Relaxed structures from a DFT study of the reaction C2H5S2* + H* → ethanedithiol at a full inhibitor layer of 1,2-ethanedithiol (bound by ethanedithiol + OH* → C2H5S2* + H2O; 2.7 per nm²) on amorphous Al2O3 with 7.2 OH per nm²

They can include metastable forms and reference structures, such as a clean host or a free molecule. Learned potentials proposed many of the starting structures, and made any amorphous part.

A slab (Al36C6H26O58S6), relaxed in r2SCAN+rVV10 with the first 52 atoms held:
132
Lattice="10.3634 0 0 -0.0736 10.699 0 0 0 30" pbc="T T F"
H 0.559 4.656 6
H 9.607 0.713 6.199
H 5.632 10.403 6.731
O 0.467 5.129 6.829
O 9.748 10.666 6.761
H 9.216 6.821 7.071
O 5.081 10.394 7.52
H 5.85 3.325 7.611
H 1.074 0.032 7.696
O 8.667 6.339 7.703
O 9.895 2.857 7.856
O 7.309 9.059 7.923
O 7.394 1.112 8.008
O 5.21 2.731 8.013
O 2.407 3.369 8.13
Al 9.449 4.684 8.081
Al 1.776 5.05 8.104
O 2.843 6.349 8.106
Al 8.641 10.293 8.097
O 1.708 0.529 8.281
Al 1.059 2.227 8.485
Al 5.694 1.061 8.626
O 7.882 4.029 8.639
O 9.609 8.793 8.656
Al 8.473 2.212 8.85
Al 5.698 9.097 8.78
Al 8.071 7.672 8.858
O 3.776 9.044 9.201
Al 3.864 3.176 9.336
O 0.419 4.942 9.326
O 9.387 0.712 9.424
Al 3.141 7.388 9.432
O 4.031 1.361 9.509
O 6.329 7.542 9.528
Al 2.936 10.63 9.5
O 5.972 10.427 9.972
Al 6.879 4.149 10.114
O 0.801 2.328 10.245
O 5.134 4.168 10.174
Al 10.305 8.272 10.16
O 1.593 7.613 10.329
O 9.011 7.104 10.36
O 7.605 2.534 10.503
O 2.728 4.054 10.619
Al 0.226 0.58 10.739
O 4.096 6.629 10.674
Al 0.954 4.024 10.781
O 1.936 10.629 10.955
O 7.274 5.504 11.122
Al 5.875 6.843 11.183
O 9.971 9.604 11.252
Al 4.009 4.947 11.604
Al 5.898 10.125 11.649
Al 8.882 5.933 11.715
O 10.038 4.534 11.945
Al 8.032 1.815 12.083
Al 1.991 7.267 12.079
O 9.754 1.309 12.232
O 6.381 8.451 12.205
O 4.391 10.517 12.52
O 6.908 0.555 12.573
O 2.474 5.647 12.551
O 5.241 5.96 12.6
O 4.54 3.549 12.735
O 0.275 7.433 12.667
Al 2.546 10.384 12.694
Al 10.082 9.127 12.896
O 2.735 8.53 13.068
O 7.692 3.123 13.197
O 2.301 1.412 13.334
O 8.595 5.93 13.526
O 0.876 10.201 13.563
Al 0.392 1.182 13.741
Al 3.503 2.585 13.789
Al 6.04 3.324 13.763
Al 9.582 4.349 13.808
Al 7.083 8.498 13.887
O 8.828 8.62 13.98
Al 5.315 0.209 14.071
Al 2.257 5.35 14.291
Al 5.161 6.123 14.293
O 0.263 2.896 14.37
Al 9.954 7.002 14.422
O 5.074 1.9 14.466
O 0.536 5.471 14.497
H 1.195 3.26 14.638
O 2.642 3.737 14.759
O 3.519 6.555 14.827
O 6.487 7.149 14.821
O 6.611 9.996 14.805
O 6.028 4.689 14.892
Al 2.861 8.297 14.929
O 9.409 0.898 15.008
O 3.846 9.941 14.957
O 1.037 7.97 15.229
Al 7.597 5.627 15.336
O 8.642 4.137 15.392
Al 8.047 0.029 15.729
Al 9.193 2.535 15.896
O 8.955 6.735 15.939
H 3.794 10.243 15.892
H 0.999 7.737 16.17
O 7.556 1.677 16.344
H 2.019 2.317 16.346
H 8.68 7.551 16.421
H 5.414 8.072 16.688
H 1.375 0.715 16.784
H 4.419 2.297 16.857
H 4.408 5.697 16.977
H 7.039 1.832 17.14
C 1.6 1.72 17.154
S 3.08 8.291 17.317
C 4.82 7.759 17.546
S 8.194 9.328 17.453
H 0.252 9.567 17.538
S 4.277 1.204 17.629
S 6.657 5.612 17.731
S 0.076 2.559 17.752
C 4.925 6.256 17.757
C 2.62 1.642 18.277
H 7.257 6.696 18.261
C 9.809 9.707 18.26
H 5.214 8.284 18.418
H 9.876 0.054 18.568
H 4.494 5.965 18.715
H 2.7 2.593 18.801
H 2.366 0.867 19.003
H 10.057 7.739 19.14
C 9.99 8.785 19.45
H 1.996 8.854 19.499
H 9.144 8.877 20.134
S 1.092 9.221 20.435

A slab (Al36C6H26O58S6), relaxed in r2SCAN+rVV10 with the first 52 atoms held:
132
Lattice="10.3634 0 0 -0.0736 10.699 0 0 0 30" pbc="T T F"
H 0.559 4.656 6
H 9.607 0.713 6.199
H 5.632 10.403 6.731
O 0.467 5.129 6.829
O 9.748 10.666 6.761
H 9.216 6.821 7.071
O 5.081 10.394 7.52
H 5.85 3.325 7.611
H 1.074 0.032 7.696
O 8.667 6.339 7.703
O 9.895 2.857 7.856
O 7.309 9.059 7.923
O 7.394 1.112 8.008
O 5.21 2.731 8.013
O 2.407 3.369 8.13
Al 9.449 4.684 8.081
Al 1.776 5.05 8.104
O 2.843 6.349 8.106
Al 8.641 10.293 8.097
O 1.708 0.529 8.281
Al 1.059 2.227 8.485
Al 5.694 1.061 8.626
O 7.882 4.029 8.639
O 9.609 8.793 8.656
Al 8.473 2.212 8.85
Al 5.698 9.097 8.78
Al 8.071 7.672 8.858
O 3.776 9.044 9.201
Al 3.864 3.176 9.336
O 0.419 4.942 9.326
O 9.387 0.712 9.424
Al 3.141 7.388 9.432
O 4.031 1.361 9.509
O 6.329 7.542 9.528
Al 2.936 10.63 9.5
O 5.972 10.427 9.972
Al 6.879 4.149 10.114
O 0.801 2.328 10.245
O 5.134 4.168 10.174
Al 10.305 8.272 10.16
O 1.593 7.613 10.329
O 9.011 7.104 10.36
O 7.605 2.534 10.503
O 2.728 4.054 10.619
Al 0.226 0.58 10.739
O 4.096 6.629 10.674
Al 0.954 4.024 10.781
O 1.936 10.629 10.955
O 7.274 5.504 11.122
Al 5.875 6.843 11.183
O 9.971 9.604 11.252
Al 4.009 4.947 11.604
Al 5.9 10.124 11.647
Al 8.88 5.933 11.712
O 10.04 4.538 11.942
Al 8.029 1.815 12.084
Al 1.998 7.269 12.083
O 9.751 1.303 12.237
O 6.385 8.454 12.205
O 4.394 10.522 12.513
O 6.905 0.555 12.578
O 2.48 5.648 12.557
O 5.24 5.962 12.599
O 4.532 3.555 12.739
O 0.285 7.44 12.676
Al 2.554 10.38 12.695
Al 10.087 9.129 12.895
O 2.744 8.526 13.079
O 7.684 3.124 13.192
O 2.305 1.411 13.336
O 8.599 5.936 13.519
O 0.885 10.198 13.56
Al 0.403 1.179 13.737
Al 3.502 2.585 13.796
Al 6.036 3.331 13.76
Al 9.594 4.36 13.803
Al 7.089 8.507 13.888
O 8.834 8.632 13.983
Al 5.327 0.221 14.062
Al 2.258 5.348 14.297
Al 5.157 6.129 14.292
O 0.265 2.899 14.354
Al 9.972 7.013 14.43
O 5.077 1.91 14.467
O 0.54 5.475 14.495
H 1.202 3.257 14.644
O 2.625 3.728 14.763
O 3.517 6.55 14.845
O 6.483 7.157 14.81
O 6.62 10.007 14.812
O 6.029 4.696 14.888
Al 2.865 8.298 14.947
O 3.855 9.962 14.938
O 9.461 0.885 15.042
Al 7.601 5.631 15.306
O 1.053 7.961 15.27
O 8.651 4.144 15.382
Al 8.058 0.043 15.729
Al 9.241 2.551 15.878
O 8.936 6.739 15.91
H 3.822 10.199 15.889
H 0.961 7.737 16.22
H 1.761 1.444 16.292
O 7.617 1.697 16.335
H 8.7 7.545 16.422
H 5.523 8.111 16.661
H 6.908 1.958 16.934
H 3.102 3.358 17.026
H 4.432 5.788 16.971
H 0.258 9.814 17.172
C 1.705 1.746 17.343
S 3.203 8.42 17.325
C 4.923 7.834 17.527
S 8.267 9.359 17.471
S 4.468 1.501 17.578
C 2.954 2.528 17.715
S 0.215 2.767 17.673
S 6.677 5.631 17.73
C 4.968 6.329 17.751
H 1.655 0.832 17.936
C 9.952 9.82 18.034
H 7.293 6.725 18.22
H 9.971 0.141 18.421
H 5.35 8.344 18.394
H 4.245 0.719 18.647
S 0.409 7.172 18.595
H 2.891 2.919 18.73
H 4.521 6.061 18.708
H 9.49 6.774 18.666
C 0.116 8.893 19.114
H 1.102 9.249 19.421
H 9.832 8.894 19.992

A slab (Al36C4H20O58S4), relaxed in r2SCAN+rVV10 with the first 52 atoms held:
122
Lattice="10.3634 0 0 -0.0736 10.699 0 0 0 30" pbc="T T F"
H 0.559 4.656 6
H 9.607 0.713 6.199
H 5.632 10.403 6.731
O 0.467 5.129 6.829
O 9.748 10.666 6.761
H 9.216 6.821 7.071
O 5.081 10.394 7.52
H 5.85 3.325 7.611
H 1.074 0.032 7.696
O 8.667 6.339 7.703
O 9.895 2.857 7.856
O 7.309 9.059 7.923
O 7.394 1.112 8.008
O 5.21 2.731 8.013
O 2.407 3.369 8.13
Al 9.449 4.684 8.081
Al 1.776 5.05 8.104
O 2.843 6.349 8.106
Al 8.641 10.293 8.097
O 1.708 0.529 8.281
Al 1.059 2.227 8.485
Al 5.694 1.061 8.626
O 7.882 4.029 8.639
O 9.609 8.793 8.656
Al 8.473 2.212 8.85
Al 5.698 9.097 8.78
Al 8.071 7.672 8.858
O 3.776 9.044 9.201
Al 3.864 3.176 9.336
O 0.419 4.942 9.326
O 9.387 0.712 9.424
Al 3.141 7.388 9.432
O 4.031 1.361 9.509
O 6.329 7.542 9.528
Al 2.936 10.63 9.5
O 5.972 10.427 9.972
Al 6.879 4.149 10.114
O 0.801 2.328 10.245
O 5.134 4.168 10.174
Al 10.305 8.272 10.16
O 1.593 7.613 10.329
O 9.011 7.104 10.36
O 7.605 2.534 10.503
O 2.728 4.054 10.619
Al 0.226 0.58 10.739
O 4.096 6.629 10.674
Al 0.954 4.024 10.781
O 1.936 10.629 10.955
O 7.274 5.504 11.122
Al 5.875 6.843 11.183
O 9.971 9.604 11.252
Al 4.009 4.947 11.604
Al 8.88 5.927 11.69
Al 5.946 10.145 11.689
O 10.077 4.562 11.961
Al 1.971 7.243 12.042
Al 8.079 1.765 12.057
O 9.841 1.37 12.227
O 6.335 8.414 12.201
O 7.319 0.272 12.409
O 2.484 5.654 12.585
O 5.224 5.956 12.617
O 4.459 10.576 12.634
O 0.297 7.471 12.715
Al 2.577 10.41 12.665
O 4.52 3.542 12.779
O 2.761 8.541 12.905
Al 10.059 9.166 12.896
O 7.569 2.984 13.193
O 2.309 1.419 13.341
O 8.65 5.945 13.49
O 0.902 10.197 13.554
Al 0.436 1.194 13.732
Al 3.49 2.584 13.829
Al 5.992 3.258 13.825
Al 9.752 4.413 13.812
Al 7.064 8.579 13.853
O 8.829 8.642 14.012
Al 2.304 5.384 14.332
Al 5.165 6.163 14.314
Al 4.996 0.064 14.405
O 0.332 2.924 14.367
Al 10.001 7.085 14.477
O 4.994 1.851 14.558
O 0.59 5.551 14.552
H 1.275 3.269 14.686
Al 2.831 8.352 14.684
O 2.646 3.76 14.799
O 6.529 7.167 14.778
O 6.538 10.052 14.791
O 6.06 4.714 14.899
O 3.52 6.64 14.887
O 9.458 0.919 15.008
Al 7.661 5.637 15.043
O 3.687 9.767 15.112
O 8.683 4.158 15.278
O 1.13 8.024 15.29
Al 8.01 0.099 15.644
Al 9.238 2.572 15.832
O 8.893 6.704 15.925
O 7.601 1.748 16.288
H 1.077 7.898 16.271
H 1.776 1.496 16.403
H 8.583 7.529 16.374
H 6.891 2.012 16.885
H 3.057 3.484 17.059
H 0.227 10.03 17.088
C 1.682 1.864 17.429
S 8.269 9.384 17.357
S 0.157 2.864 17.659
S 4.443 1.699 17.771
C 2.903 2.695 17.792
C 9.914 9.942 17.94
H 10.035 6.851 18.039
H 1.628 0.988 18.076
H 9.857 0.239 18.37
S 0.825 7.444 18.396
H 2.796 3.149 18.776
H 4.288 1.123 18.974
C 0.139 9.024 18.995
H 0.998 9.516 19.458
H 9.783 8.811 19.786
